Relaxed point defects in Cd2SnSiP4 (I-4)

Each is one defect in a periodic cell, named by the atoms that it adds and removes. Nearby atoms may have rearranged, and its site needn't be the most stable one. Unless it was free, the lattice is the bulk crystal's, which may come from another functional.

Pd in place of one Sn atom (Cd12P24PdSi6Sn5, charge +1, atomic moments summing to 0.6 μB), relaxed in r2SCAN:
48
Lattice="2.905 -8.7151 -5.5242 2.905 8.7151 -5.5242 8.7151 -2.905 5.5242" pbc="T T T"
Cd 5.793 -2.944 -8.311
Si 8.645 -0.006 -8.276
Cd 5.797 2.876 -8.272
P 4.23 -4.51 -6.983
P 7.224 -1.228 -6.975
P 4.358 1.122 -6.958
Sn 5.802 -5.794 -5.504
Cd 2.967 -2.851 -5.479
Cd 8.668 -2.85 -5.541
Pd 5.831 0.007 -5.526
Cd 2.951 2.818 -5.549
Cd 8.643 2.828 -5.516
Sn 5.789 5.804 -5.525
P 4.488 -7.382 -4.058
P 12.935 -4.268 -4.092
P 4.659 -1.447 -4.103
P 6.95 1.462 -4.07
P 4.515 4.194 -4.059
P 7.118 -4.212 -4.032
P 10.351 -1.574 -4.043
Si 11.658 -2.954 -2.785
Cd 2.934 0.003 -2.753
Cd 8.697 -0.024 -2.771
Si 11.615 2.876 -2.773
Cd 8.71 -5.813 -2.744
Si 5.843 -2.867 -2.747
Si 5.789 2.882 -2.727
P 10.285 -10.015 -1.504
P 7.107 -7.439 -1.481
P 4.461 -4.173 -1.503
P 10.312 -4.208 -1.473
P 1.331 -1.62 -1.507
P 10.292 1.566 -1.491
P 7.128 4.208 -1.481
P 7.155 -1.605 -1.427
P 4.473 1.6 -1.432
Sn 8.725 -8.717 -0.018
Sn 8.729 -2.93 0.02
Sn 8.697 2.882 -0.006
Cd 5.791 -0.02 0.055
P 10.035 -7.147 1.482
P 7.398 -4.53 1.456
P 4.146 -1.353 1.518
P 10.021 -1.343 1.491
P 7.417 1.325 1.495
Cd 5.814 -2.92 2.75
Si 8.721 0.002 2.767
Cd 8.714 -2.903 5.494

B in place of one P atom (BCd12P23Si6Sn6), loosely relaxed in r2SCAN:
48
Lattice="2.905 -8.7151 -5.5242 2.905 8.7151 -5.5242 8.7151 -2.905 5.5242" pbc="T T T"
Si 8.712 -0.005 -8.258
Cd 5.534 -2.621 -8.004
P 4.185 1.301 -7.066
P 4.253 -4.55 -6.989
P 7.34 -1.206 -6.935
Cd 8.674 -2.883 -5.558
Sn 5.825 -5.81 -5.468
Cd 2.911 -2.878 -5.514
Sn 5.811 0.242 -5.429
Cd 8.513 2.688 -5.271
B 6.497 2.109 -4.358
P 5.099 3.544 -4.448
P 12.865 -4.156 -4.088
P 10.308 -1.551 -4.115
P 4.558 -1.533 -4.09
P 4.517 -7.373 -4
P 7.132 -4.212 -4.047
Si 5.831 -2.866 -2.803
Si 11.568 -2.865 -2.794
Cd 2.945 -5.761 -2.69
Cd 8.676 -5.812 -2.716
Cd 2.936 -0.034 -2.748
Cd 8.828 0.012 -2.72
Cd 8.749 5.747 -2.748
Si 5.94 2.699 -2.554
P 10.309 -10.022 -1.477
P 4.637 -4.194 -1.472
P 10.278 -4.182 -1.494
P 7.143 -1.524 -1.522
P 10.286 1.676 -1.476
P 7.096 -7.397 -1.413
P 1.369 -1.655 -1.437
P 4.455 1.548 -1.365
P 7.134 4.198 -1.419
Sn 8.745 -8.689 -0.02
Sn 2.995 -2.994 -0.02
Sn 8.692 -2.889 -0.028
Cd 0.065 0.01 0.001
Cd 11.565 -0.023 -0.024
Sn 8.685 2.915 0.04
Cd 5.784 -0.063 0.1
P 7.415 -4.516 1.433
P 10.038 -7.133 1.497
P 10.009 -1.355 1.497
P 7.416 1.323 1.517
P 4.171 -1.397 1.556
Si 8.743 -5.779 2.745
Si 8.721 -0.017 2.759

B in place of one P atom (BCd12P23Si6Sn6, charge +2), loosely relaxed in r2SCAN:
48
Lattice="2.905 -8.7151 -5.5242 2.905 8.7151 -5.5242 8.7151 -2.905 5.5242" pbc="T T T"
Si 8.68 -0.018 -8.307
Cd 5.537 -2.67 -7.989
P 7.399 -1.28 -6.969
P 4.226 1.297 -7.047
P 4.25 -4.555 -6.949
Cd 8.606 2.889 -5.573
Cd 2.912 -8.683 -5.529
Cd 8.701 -2.911 -5.499
Cd 2.962 -2.833 -5.489
Sn 5.942 0.204 -5.53
Sn 5.821 -5.807 -5.443
P 5.158 3.604 -4.408
B 6.317 2.145 -4.337
P 12.901 -4.19 -4.065
P 10.354 -1.584 -4.094
P 4.637 -1.447 -4.086
P 4.491 -7.384 -4.025
P 7.144 -4.23 -4.013
Cd 2.866 -5.79 -2.796
Si 11.61 -2.9 -2.773
Si 5.865 -2.84 -2.817
Cd 2.964 -0.007 -2.751
Cd 8.703 -5.813 -2.685
Cd 8.705 5.781 -2.726
Cd 8.963 -0.172 -2.544
Si 5.913 2.736 -2.473
P 4.499 -4.143 -1.596
P 10.273 -10.013 -1.481
P 7.079 -7.448 -1.455
P 10.298 -4.191 -1.467
P 1.283 -1.596 -1.51
P 7.146 -1.562 -1.457
P 10.297 1.66 -1.432
P 7.168 4.186 -1.383
P 4.451 1.541 -1.325
Sn 2.937 -2.852 -0.144
Sn 8.732 -8.692 -0.017
Sn 8.701 -2.923 0.011
Cd 11.55 -0.078 -0.035
Cd 5.804 -0.066 0.115
Sn 8.694 2.891 0.088
P 10.013 -7.097 1.447
P 7.344 -4.511 1.47
P 4.138 -1.418 1.524
P 10.009 -1.361 1.542
P 7.409 1.309 1.548
Si 8.694 -5.818 2.721
Si 8.715 -0.009 2.797

B in place of one P atom (BCd12P23Si6Sn6, charge +1, atomic moments summing to 0.5 μB), loosely relaxed in r2SCAN:
48
Lattice="2.905 -8.7151 -5.5242 2.905 8.7151 -5.5242 8.7151 -2.905 5.5242" pbc="T T T"
Si 8.691 -0.005 -8.288
Cd 5.546 -2.655 -7.998
P 4.192 1.306 -7.061
P 4.251 -4.553 -6.971
P 7.364 -1.231 -6.955
Cd 2.927 -8.688 -5.53
Sn 5.83 -5.81 -5.466
Cd 8.672 -2.888 -5.528
Cd 2.949 -2.848 -5.499
Sn 5.879 0.244 -5.495
Cd 8.513 2.801 -5.432
B 6.398 2.188 -4.388
P 5.082 3.599 -4.435
P 12.889 -4.186 -4.077
P 10.344 -1.585 -4.114
P 4.605 -1.471 -4.088
P 4.501 -7.374 -4.022
P 7.134 -4.221 -4.031
Cd 2.891 -5.775 -2.758
Si 5.845 -2.851 -2.814
Si 11.595 -2.896 -2.784
Cd 8.681 -5.812 -2.696
Cd 2.947 -0.014 -2.748
Cd 8.723 5.784 -2.739
Cd 8.945 -0.154 -2.578
Si 5.94 2.745 -2.535
P 10.283 -10.004 -1.48
P 4.54 -4.152 -1.542
P 10.285 -4.191 -1.478
P 1.318 -1.617 -1.474
P 7.139 -1.558 -1.474
P 10.277 1.667 -1.456
P 7.069 -7.415 -1.426
P 4.47 1.556 -1.366
P 7.147 4.217 -1.404
Sn 2.945 -2.918 -0.069
Sn 8.731 -8.679 -0.018
Sn 8.689 -2.922 0.002
Cd 11.548 -0.043 -0.021
Cd 5.791 -0.053 0.101
Sn 8.678 2.91 0.055
P 10.017 -7.101 1.468
P 7.36 -4.52 1.459
P 4.153 -1.393 1.533
P 9.999 -1.361 1.516
P 7.406 1.324 1.53
Si 8.708 -5.795 2.738
Si 8.713 -0.009 2.772

B in place of one P atom (BCd24P47Si12Sn12, charge -2), relaxed in r2SCAN:
96
Lattice="-8.7151 -8.7151 -5.5242 8.7151 -8.7151 -5.5242 5.8101 -5.8101 11.0483" pbc="T T T"
Cd 0.002 -17.427 -11.033
P 1.621 -16.104 -9.554
Cd -0.005 -14.537 -8.226
P 1.555 -18.666 -6.958
P -4.223 -12.914 -6.997
P 1.626 -12.946 -6.963
Cd 2.905 -20.284 -5.515
Cd -2.848 -14.532 -5.532
Sn 0.001 -11.667 -5.528
Sn -5.8 -11.619 -5.519
Sn 5.799 -11.644 -5.508
Cd -2.897 -8.728 -5.518
Cd 2.902 -8.732 -5.511
Sn 0.145 -17.249 -5.348
Cd 2.688 -14.721 -5.298
P 4.502 -13.247 -4.08
P 4.482 -18.95 -3.988
B 1.203 -15.843 -4.02
P -1.26 -13.219 -4.023
P 1.283 -10.066 -4.042
P 7.094 -10.05 -4.043
P -4.512 -10.047 -4.031
P -1.291 -7.382 -4.033
P 4.521 -7.397 -4.048
Cd 2.703 -17.195 -2.957
Si 0.143 -14.656 -2.899
Si 5.807 -14.519 -2.755
Cd 2.906 -11.671 -2.761
Cd -2.88 -11.647 -2.775
Si 0.003 -8.726 -2.757
Cd 2.92 -5.813 -2.765
Cd 8.736 -11.572 -2.716
Si -5.802 -8.72 -2.727
Si 5.822 -8.706 -2.742
Cd -2.928 -5.823 -2.733
P 4.491 -21.617 -1.466
P -1.294 -15.792 -1.507
P 4.477 -15.833 -1.502
P 1.315 -13.266 -1.501
P 7.149 -13.224 -1.486
P -1.335 -10.002 -1.465
P 4.48 -10.023 -1.49
P 1.338 -7.428 -1.478
P -1.323 -4.204 -1.477
P 7.164 -7.474 -1.449
P -4.513 -7.393 -1.442
Cd 0.008 -17.43 -0.051
Cd 5.788 -17.425 -0.007
Sn -2.881 -14.542 -0.028
Sn 2.912 -14.519 -0.034
Sn 8.719 -14.516 0.001
Cd 0.012 -11.65 -0.025
Cd 5.837 -11.606 0.014
Sn -2.935 -8.714 0.008
Sn 2.925 -8.718 0
Cd 0.006 -5.816 0.01
P 7.468 -10.286 1.445
P 4.197 -18.77 1.492
P 1.62 -16.1 1.459
P 7.43 -16.106 1.474
P 4.2 -12.953 1.475
P -1.627 -12.942 1.473
P 10.011 -12.947 1.486
P 1.619 -10.297 1.472
P -1.615 -7.141 1.481
P 4.214 -7.137 1.481
P 1.613 -4.468 1.492
Cd 0.004 -14.525 2.738
Si 2.904 -17.423 2.758
Si 8.704 -17.439 2.78
Cd 5.812 -14.531 2.76
Cd 11.626 -14.517 2.772
Si -2.92 -11.601 2.752
Si 2.915 -11.623 2.763
Si 8.708 -11.606 2.767
Cd -0.001 -8.719 2.757
Cd 5.878 -8.724 2.756
Si 2.916 -5.806 2.764
P 4.244 -16.147 4.046
P 10.052 -16.145 4.047
P 1.583 -12.919 4.047
P 4.248 -10.325 4.038
P 10.077 -10.314 4.002
P 1.583 -7.103 4.045
P 7.392 -12.924 4.051
P -1.576 -10.331 4.051
P 4.225 -4.509 4.062
Sn -0.002 -11.63 5.531
Sn 5.815 -11.628 5.524
Sn 11.601 -11.607 5.514
Cd 2.914 -8.719 5.528
P 1.288 -10.043 7.004
P 7.112 -10.041 6.996
P 4.528 -7.381 7.007
Si 5.815 -8.718 8.288
P 7.145 -7.421 9.57

B in place of one P atom (BCd24P47Si12Sn12, charge -1, atomic moments summing to 0.5 μB), relaxed in r2SCAN:
96
Lattice="-8.7151 -8.7151 -5.5242 8.7151 -8.7151 -5.5242 5.8101 -5.8101 11.0483" pbc="T T T"
P 1.607 -16.104 -9.556
Cd -0.003 -14.526 -8.242
P 1.537 -18.668 -6.957
P -4.233 -12.905 -6.998
P 1.621 -12.994 -6.901
Cd 2.893 -20.298 -5.53
Cd -2.886 -14.527 -5.53
Sn -0.007 -11.657 -5.521
Sn -5.81 -11.616 -5.515
Sn 5.797 -11.642 -5.515
Cd -2.906 -8.725 -5.514
Cd 2.903 -8.723 -5.515
Cd 8.705 -8.712 -5.512
Sn 0.066 -17.28 -5.39
Cd 2.792 -14.781 -5.254
P 4.527 -7.366 -4.073
P 4.492 -18.962 -4.023
B 1.12 -15.844 -4.023
P -1.277 -13.218 -4.032
P 4.507 -13.234 -4.05
P 1.284 -10.059 -4.049
P 7.091 -10.056 -4.039
P -4.523 -10.045 -4.027
P -1.295 -7.386 -4.033
Cd 2.803 -17.179 -2.998
Si 0.079 -14.627 -2.854
Si 5.818 -14.52 -2.75
Cd 2.897 -11.655 -2.756
Cd -2.893 -11.636 -2.766
Si 0.006 -8.721 -2.76
Si 5.816 -8.696 -2.762
Cd 2.915 -5.812 -2.763
Cd 8.726 -11.587 -2.714
Si -5.819 -8.72 -2.73
Cd -2.923 -5.819 -2.74
P 4.482 -21.612 -1.474
P -1.317 -15.812 -1.496
P 4.477 -15.822 -1.494
P 1.306 -13.26 -1.495
P 7.149 -13.239 -1.464
P -1.325 -10.008 -1.476
P 4.472 -10.005 -1.5
P 1.333 -7.423 -1.478
P 7.145 -7.44 -1.465
P -1.327 -4.202 -1.479
P -4.503 -7.407 -1.45
Sn 2.892 -20.284 -0.041
Cd 5.788 -17.429 -0.007
Sn -2.889 -14.529 -0.019
Sn 2.903 -14.511 -0.022
Sn 8.715 -14.537 0.026
Cd 0.008 -11.642 -0.015
Cd 5.814 -11.606 -0.008
Sn -2.911 -8.718 -0.005
Sn 2.913 -8.716 0
Cd 0.004 -5.81 0.008
P 7.434 -10.278 1.447
P 4.196 -18.762 1.491
P 1.614 -16.095 1.466
P 7.417 -16.133 1.504
P -1.628 -12.936 1.475
P 4.199 -12.948 1.477
P 10.003 -12.941 1.485
P 1.615 -10.295 1.475
P -1.614 -7.142 1.479
P 4.199 -7.138 1.484
P 1.606 -4.468 1.495
Si 8.702 -17.478 2.809
Si 2.902 -17.42 2.761
Cd -0.005 -14.522 2.75
Cd 5.817 -14.521 2.77
Cd 11.618 -14.519 2.765
Si -2.92 -11.598 2.756
Si 2.907 -11.622 2.765
Si 8.707 -11.585 2.752
Cd -0.001 -8.717 2.76
Cd 5.836 -8.726 2.765
Si 2.905 -5.806 2.769
P 10.043 -16.151 4.049
P 4.241 -16.141 4.049
P 1.578 -12.92 4.046
P 4.234 -10.328 4.048
P 10.071 -10.244 3.953
P 7.402 -12.896 4.054
P -1.577 -10.328 4.051
P 1.575 -7.105 4.053
P 4.225 -4.51 4.056
Sn -0.007 -11.634 5.531
Sn 5.807 -11.623 5.53
Cd 2.904 -8.718 5.534
Cd 8.714 -8.715 5.499
P 1.283 -10.052 7.008
P 7.106 -10.042 7.003
P 4.524 -7.378 7.001
Si 5.81 -8.712 8.288
P 7.138 -7.418 9.572

Mn in place of one Sn atom (Cd12MnP24Si6Sn5, charge +3, atomic moments summing to 2.3 μB), loosely relaxed in r2SCAN:
48
Lattice="2.905 -8.7151 -5.5242 2.905 8.7151 -5.5242 8.7151 -2.905 5.5242" pbc="T T T"
Cd 5.799 -2.898 -8.245
Si 8.682 0.019 -8.206
Cd 5.818 2.892 -8.233
P 4.224 -4.51 -6.975
P 7.265 -1.169 -6.865
P 4.358 1.156 -6.915
Cd 2.942 2.901 -5.566
Sn 5.8 -5.827 -5.507
Cd 2.907 -2.86 -5.511
Cd 8.697 -2.918 -5.518
Mn 5.794 -0.017 -5.526
Cd 8.692 2.875 -5.524
Cd 2.92 8.691 -5.531
P 4.705 -1.479 -4.162
P 6.911 1.459 -4.182
P 12.924 -4.243 -4.054
P 10.372 -1.588 -4.064
P 4.501 -7.402 -4.016
P 7.1 -4.241 -4.037
P 4.494 4.247 -4.038
Cd 8.732 -5.82 -2.759
Si 5.834 -2.896 -2.757
Cd 2.916 -0.008 -2.825
Cd 8.692 -0.028 -2.836
Si 5.77 2.865 -2.777
Cd 8.72 5.795 -2.756
Si 11.654 -2.924 -2.742
P 10.306 -10.016 -1.506
P 7.153 -7.407 -1.453
P 4.483 -4.172 -1.471
P 10.292 -4.196 -1.483
P 1.343 -1.597 -1.525
P 7.132 -1.579 -1.486
P 4.459 1.576 -1.48
P 10.271 1.575 -1.547
P 7.106 4.187 -1.519
Sn 8.752 -8.712 -0.004
Sn 2.896 -2.883 0.01
Sn 8.711 -2.892 -0.023
Cd 5.796 -0.018 0.04
Sn 8.717 2.885 -0.026
P 10.028 -1.319 1.445
P 10.056 -7.144 1.511
P 7.416 -4.49 1.471
P 4.151 -1.305 1.539
P 7.43 1.326 1.477
Si 8.719 -5.825 2.749
Si 8.741 -0.003 2.753

Mn in place of one Sn atom (Cd12MnP24Si6Sn5, charge +1, atomic moments summing to 2.4 μB), relaxed in r2SCAN:
48
Lattice="2.905 -8.7151 -5.5242 2.905 8.7151 -5.5242 8.7151 -2.905 5.5242" pbc="T T T"
Si 8.685 0.003 -8.254
Cd 5.804 -2.888 -8.248
Cd 5.81 2.881 -8.244
P 4.229 -4.499 -6.981
P 7.279 -1.172 -6.89
P 4.346 1.149 -6.909
Sn 5.797 -5.814 -5.522
Cd 2.922 -2.857 -5.489
Cd 8.688 -2.899 -5.527
Mn 5.802 -0.013 -5.525
Cd 2.943 2.889 -5.548
Cd 8.687 2.852 -5.514
P 6.926 1.474 -4.156
P 12.93 -4.251 -4.063
P 4.681 -1.474 -4.143
P 4.506 -7.385 -4.027
P 7.1 -4.237 -4.037
P 10.35 -1.583 -4.05
P 4.507 4.251 -4.044
Cd 8.723 -5.814 -2.756
Si 5.834 -2.888 -2.755
Si 11.655 -2.925 -2.758
Cd 2.933 -0.002 -2.806
Cd 8.684 -0.01 -2.822
Si 5.771 2.884 -2.767
P 10.305 -10.024 -1.496
P 7.141 -7.424 -1.47
P 4.481 -4.187 -1.48
P 10.301 -4.198 -1.483
P 1.34 -1.603 -1.519
P 7.146 -1.586 -1.473
P 4.467 1.589 -1.468
P 10.279 1.578 -1.525
P 7.122 4.19 -1.503
Sn 8.74 -8.729 -0.012
Sn 2.899 -2.889 -0.013
Sn 8.715 -2.902 -0.013
Cd 0.019 -0.005 -0.011
Cd 5.792 -0.011 0.035
Sn 8.709 2.89 -0.015
P 10.036 -7.154 1.492
P 7.417 -4.5 1.458
P 4.162 -1.334 1.514
P 10.021 -1.329 1.462
P 7.429 1.325 1.486
Si 8.716 -5.826 2.744
Cd 5.813 -2.912 2.758
Si 8.729 -0.001 2.763

Mn in place of one Sn atom (Cd12MnP24Si6Sn5, charge -1, atomic moments summing to 3.7 μB), loosely relaxed in r2SCAN:
48
Lattice="2.905 -8.7151 -5.5242 2.905 8.7151 -5.5242 8.7151 -2.905 5.5242" pbc="T T T"
Cd 5.841 -2.857 -8.255
Si 8.714 -0.01 -8.295
Cd 5.789 2.841 -8.233
P 4.233 -4.497 -7.005
P 7.288 -1.131 -6.985
P 4.311 1.132 -6.966
Cd 8.623 -2.823 -5.561
Cd 2.916 -8.717 -5.515
Sn 5.815 -5.796 -5.54
Cd 2.939 -2.868 -5.461
Mn 5.803 -0.004 -5.52
Cd 2.982 2.836 -5.547
Cd 8.677 2.839 -5.47
Sn 5.815 5.788 -5.525
P 4.537 -7.374 -4.058
P 12.904 -4.242 -4.058
P 10.317 -1.566 -4.056
P 4.607 -1.51 -4.109
P 6.996 1.506 -4.109
P 7.092 -4.216 -4.045
P 4.518 4.231 -4.027
Cd 8.71 -5.798 -2.772
Si 5.767 -2.888 -2.774
Si 11.615 -2.909 -2.768
Cd 2.953 -0.043 -2.794
Cd 8.667 0.029 -2.805
Si 5.84 2.877 -2.776
Si 11.625 2.882 -2.753
Cd 8.725 5.798 -2.756
P 10.303 -10.004 -1.485
P 7.149 -7.414 -1.488
P 4.486 -4.223 -1.47
P 10.285 -4.213 -1.48
P 1.337 -1.621 -1.476
P 7.142 -1.628 -1.482
P 4.481 1.617 -1.481
P 10.295 1.578 -1.476
P 7.115 4.221 -1.462
Sn 8.72 -8.71 -0.005
Sn 8.712 -2.916 -0.002
Cd 5.811 -0.009 -0.01
Sn 8.711 2.903 -0.011
P 10.025 -7.158 1.501
P 7.424 -4.509 1.48
P 4.204 -1.342 1.478
P 10.02 -1.344 1.479
P 7.423 1.326 1.473
Si 8.732 0.003 2.751

Mn in place of one Sn atom (Cd12MnP24Si6Sn5, charge -3, atomic moments summing to 3.9 μB), relaxed in r2SCAN:
48
Lattice="2.905 -8.7151 -5.5242 2.905 8.7151 -5.5242 8.7151 -2.905 5.5242" pbc="T T T"
Cd 5.869 -2.826 -8.279
Si 8.701 -0.075 -8.284
Cd 5.777 2.833 -8.255
P 4.253 -4.492 -7.034
P 7.338 -1.197 -6.96
P 4.275 1.206 -6.968
Cd 8.654 -2.845 -5.581
Cd 2.962 2.862 -5.588
Sn 5.79 -5.801 -5.517
Cd 2.95 -2.882 -5.463
Mn 5.798 -0.004 -5.535
Sn 11.586 -0.034 -5.511
Cd 8.665 2.808 -5.462
Sn 5.812 5.775 -5.529
Cd 2.909 8.71 -5.522
P 4.612 -1.558 -4.083
P 6.988 1.535 -4.069
P 4.534 -7.414 -4.041
P 7.106 -4.224 -4.045
P 12.89 -4.19 -4.012
P 10.23 -1.57 -4.01
P 4.507 4.222 -4.016
Cd 8.709 -5.812 -2.757
Si 5.756 -2.923 -2.776
Cd 2.976 -0.049 -2.806
Cd 8.633 0.066 -2.803
Si 5.863 2.91 -2.773
Si 11.613 2.883 -2.768
Si 11.596 -2.821 -2.745
P 10.329 -9.995 -1.496
P 7.125 -7.433 -1.494
P 4.495 -4.262 -1.459
P 10.306 -4.207 -1.485
P 1.327 -1.611 -1.485
P 7.132 -1.643 -1.495
P 4.482 1.644 -1.483
P 10.282 1.611 -1.468
P 7.154 4.223 -1.446
Sn 8.712 -2.92 -0.009
Cd 5.814 -0.002 -0.027
Sn 8.748 2.926 0.017
P 10.041 -1.332 1.449
P 10 -7.145 1.487
P 7.418 -4.522 1.469
P 4.231 -1.338 1.46
P 7.44 1.322 1.47
Si 8.762 -0.008 2.732
Cd 5.843 -2.908 2.751

Mn in place of one Sn atom (Cd12MnP24Si6Sn5, charge -2, atomic moments summing to 4.3 μB), loosely relaxed in r2SCAN:
48
Lattice="2.905 -8.7151 -5.5242 2.905 8.7151 -5.5242 8.7151 -2.905 5.5242" pbc="T T T"
Cd 5.82 -0.011 -11.029
Si 8.715 -0.055 -8.287
Cd 5.859 -2.836 -8.24
Cd 5.762 2.827 -8.22
P 4.238 -4.504 -7.004
P 7.345 -1.185 -6.97
P 4.257 1.194 -6.944
Cd 8.643 -2.849 -5.574
Cd 2.947 2.865 -5.566
Sn 5.813 -5.815 -5.533
Cd 2.947 -2.866 -5.46
Mn 5.806 -0.005 -5.534
Sn 11.604 0.001 -5.519
Cd 8.673 2.828 -5.46
Sn 5.818 5.78 -5.531
P 4.626 -1.551 -4.098
P 10.285 -1.567 -4.059
P 6.993 1.526 -4.092
P 4.538 -7.391 -4.041
P 7.099 -4.243 -4.043
P 12.892 -4.218 -4.029
P 4.506 4.242 -4.032
Cd 8.718 -5.807 -2.76
Si 5.759 -2.923 -2.781
Cd 2.985 -0.056 -2.818
Cd 8.648 0.051 -2.814
Si 5.851 2.901 -2.792
Si 11.624 2.891 -2.759
Cd 8.718 5.8 -2.761
Si 11.61 -2.849 -2.748
P 10.296 -10.004 -1.474
P 7.144 -7.428 -1.494
P 4.483 -4.249 -1.465
P 10.295 -4.201 -1.48
P 1.344 -1.616 -1.483
P 7.14 -1.646 -1.496
P 4.485 1.63 -1.498
P 10.284 1.609 -1.477
P 7.124 4.218 -1.457
Sn 8.716 -2.911 -0.007
Cd 5.824 -0.001 -0.041
Sn 8.719 2.926 -0.004
P 4.226 -1.338 1.447
P 10.016 -7.15 1.489
P 7.427 -4.5 1.475
P 10.019 -1.341 1.486
P 7.432 1.324 1.469
Si 8.73 -0.004 2.759

Mn in place of one Sn atom (Cd12MnP24Si6Sn5, atomic moments summing to 3.1 μB), relaxed in r2SCAN:
48
Lattice="2.905 -8.7151 -5.5242 2.905 8.7151 -5.5242 8.7151 -2.905 5.5242" pbc="T T T"
Cd 5.818 -2.892 -8.281
Si 8.668 -0.021 -8.264
Cd 5.792 2.867 -8.247
P 4.233 -4.503 -7.002
P 7.246 -1.203 -6.957
P 4.321 1.123 -6.964
Cd 2.971 2.847 -5.552
Sn 5.799 -5.804 -5.525
Cd 2.959 -2.862 -5.485
Cd 8.647 -2.845 -5.535
Mn 5.808 0.026 -5.519
Cd 8.672 2.833 -5.48
P 12.906 -4.253 -4.068
P 10.327 -1.564 -4.057
P 4.65 -1.493 -4.113
P 6.957 1.496 -4.08
P 4.511 -7.384 -4.039
P 7.098 -4.229 -4.033
P 4.521 4.224 -4.048
Cd 8.711 -5.82 -2.758
Si 5.811 -2.888 -2.755
Si 11.625 -2.917 -2.786
Cd 2.967 0 -2.795
Cd 8.685 0.024 -2.801
Si 5.826 2.902 -2.751
P 10.3 -10.016 -1.496
P 7.121 -7.427 -1.479
P 4.48 -4.205 -1.474
P 10.304 -4.217 -1.489
P 1.348 -1.596 -1.508
P 7.149 -1.602 -1.47
P 4.488 1.618 -1.461
P 10.308 1.578 -1.491
P 7.121 4.234 -1.461
Sn 8.724 -8.718 -0.017
Sn 2.898 -2.907 -0.01
Sn 8.725 -2.915 -0.015
Cd 0.007 -0.007 -0.005
Cd 5.801 -0.009 0.024
Sn 8.711 2.896 -0.026
P 10.031 -7.146 1.484
P 7.425 -4.503 1.464
P 4.169 -1.336 1.496
P 10.024 -1.34 1.47
P 7.435 1.327 1.481
Si 8.724 -5.821 2.758
Cd 5.815 -2.913 2.759
Si 8.734 -0.005 2.756

Mn in place of one Sn atom (Cd12MnP24Si6Sn5, charge +2, atomic moments summing to 1.8 μB), relaxed in r2SCAN:
48
Lattice="2.905 -8.7151 -5.5242 2.905 8.7151 -5.5242 8.7151 -2.905 5.5242" pbc="T T T"
Cd 5.805 -2.892 -8.242
Si 8.684 0.015 -8.223
Cd 5.825 2.904 -8.24
P 4.222 -4.507 -6.976
P 7.276 -1.18 -6.88
P 4.363 1.163 -6.921
Cd 2.948 2.895 -5.553
Sn 5.803 -5.82 -5.52
Cd 8.698 -2.905 -5.518
Cd 2.923 -2.849 -5.506
Mn 5.803 -0.012 -5.522
Cd 8.688 2.859 -5.519
P 6.919 1.465 -4.151
P 12.925 -4.253 -4.051
P 10.365 -1.579 -4.051
P 4.692 -1.47 -4.144
P 4.507 -7.386 -4.012
P 7.098 -4.237 -4.034
P 4.503 4.246 -4.034
Cd 8.731 -5.815 -2.758
Si 5.838 -2.883 -2.752
Cd 2.921 0.002 -2.802
Cd 8.698 -0.014 -2.82
Si 5.767 2.878 -2.766
Cd 8.709 5.808 -2.754
Si 11.66 -2.92 -2.748
P 10.319 -10.015 -1.506
P 7.153 -7.413 -1.46
P 4.492 -4.169 -1.47
P 10.298 -4.193 -1.488
P 1.343 -1.599 -1.51
P 7.146 -1.583 -1.475
P 4.47 1.583 -1.469
P 10.287 1.579 -1.527
P 7.109 4.184 -1.505
Sn 8.752 -8.72 -0.01
Sn 2.899 -2.885 0.008
Sn 8.715 -2.898 -0.018
Cd 0.02 -0.007 0.001
Cd 5.796 -0.011 0.038
Sn 8.712 2.887 -0.024
P 10.053 -7.138 1.499
P 7.415 -4.493 1.476
P 4.155 -1.313 1.534
P 10.029 -1.332 1.454
P 7.429 1.328 1.485
Si 8.74 0.002 2.743
Si 8.722 -5.822 2.755
